Relaxed structures: F-43m BP(110) on P63/m Si3N4(10-10)

3 cells of BP(110) on 2 of Si3N4(10-10), with [1-1-2] along [0001]; the film is strained by +4.7% and −3.1% in the plane and −0.2% along its normal. The learned potential PET-MAD placed the film on the substrate, for up to three pairs of terminations. DFT then relaxed up to 6 Å on each side of the interface, with the rest of the substrate held and the rest of the film rigid, and the same atoms of each slab alone.

The strained slab of F-43m BP(110) alone (42 B and 42 P atoms), relaxed in r2SCAN+rVV10:
84
Lattice="5.8054 0 0 0 7.5971 0 0 0 34.56" pbc="T T F"
P 2.465 0.58 6.776
P 4.4 3.112 6.777
P 0.53 5.644 6.776
B 4.205 1.293 7.252
B 0.335 3.826 7.251
B 2.27 6.359 7.251
P 5.392 0.485 8.486
B 1.472 1.102 8.483
P 1.522 3.018 8.486
B 3.407 3.635 8.483
P 3.457 5.551 8.486
B 5.343 6.166 8.483
P 2.451 0.493 10.083
B 4.372 1.104 10.099
P 4.387 3.025 10.084
B 0.502 3.636 10.099
P 0.516 5.558 10.083
B 2.437 6.169 10.098
P 5.356 0.489 11.689
B 1.474 1.098 11.688
P 1.485 3.021 11.689
B 3.409 3.631 11.688
P 3.42 5.554 11.689
B 5.344 6.163 11.688
P 2.451 0.491 13.286
B 4.373 1.098 13.287
P 4.386 3.023 13.286
B 0.503 3.63 13.287
P 0.516 5.556 13.286
B 2.438 6.162 13.287
P 5.354 0.491 14.883
B 1.47 1.098 14.884
P 1.483 3.023 14.883
B 3.405 3.63 14.884
P 3.419 5.556 14.883
B 5.341 6.162 14.884
P 2.451 0.491 16.48
B 4.373 1.098 16.481
P 4.386 3.023 16.48
B 0.503 3.63 16.481
P 0.516 5.556 16.48
B 2.438 6.162 16.481
P 5.354 0.491 18.077
B 1.47 1.098 18.078
P 1.483 3.023 18.077
B 3.405 3.63 18.078
P 3.419 5.556 18.077
B 5.341 6.162 18.078
P 2.451 0.491 19.674
B 4.373 1.098 19.675
P 4.386 3.023 19.674
B 0.503 3.63 19.675
P 0.516 5.556 19.674
B 2.438 6.162 19.675
P 5.354 0.491 21.271
B 1.47 1.098 21.272
P 1.483 3.023 21.271
B 3.405 3.63 21.272
P 3.419 5.556 21.271
B 5.341 6.162 21.272
P 2.451 0.491 22.868
B 4.373 1.098 22.869
P 4.386 3.023 22.868
B 0.503 3.63 22.869
P 0.516 5.556 22.868
B 2.438 6.162 22.869
P 5.353 0.494 24.465
B 1.47 1.101 24.457
P 1.483 3.027 24.465
B 3.405 3.633 24.457
P 3.418 5.559 24.465
B 5.34 6.166 24.457
P 2.49 0.482 26.063
B 4.379 1.097 26.079
P 4.425 3.014 26.063
B 0.508 3.63 26.079
P 0.555 5.547 26.063
B 2.444 6.162 26.079
B 1.303 1.277 27.306
B 3.238 3.81 27.306
B 5.173 6.342 27.306
P 5.372 0.565 27.778
P 1.502 3.098 27.778
P 3.437 5.63 27.778
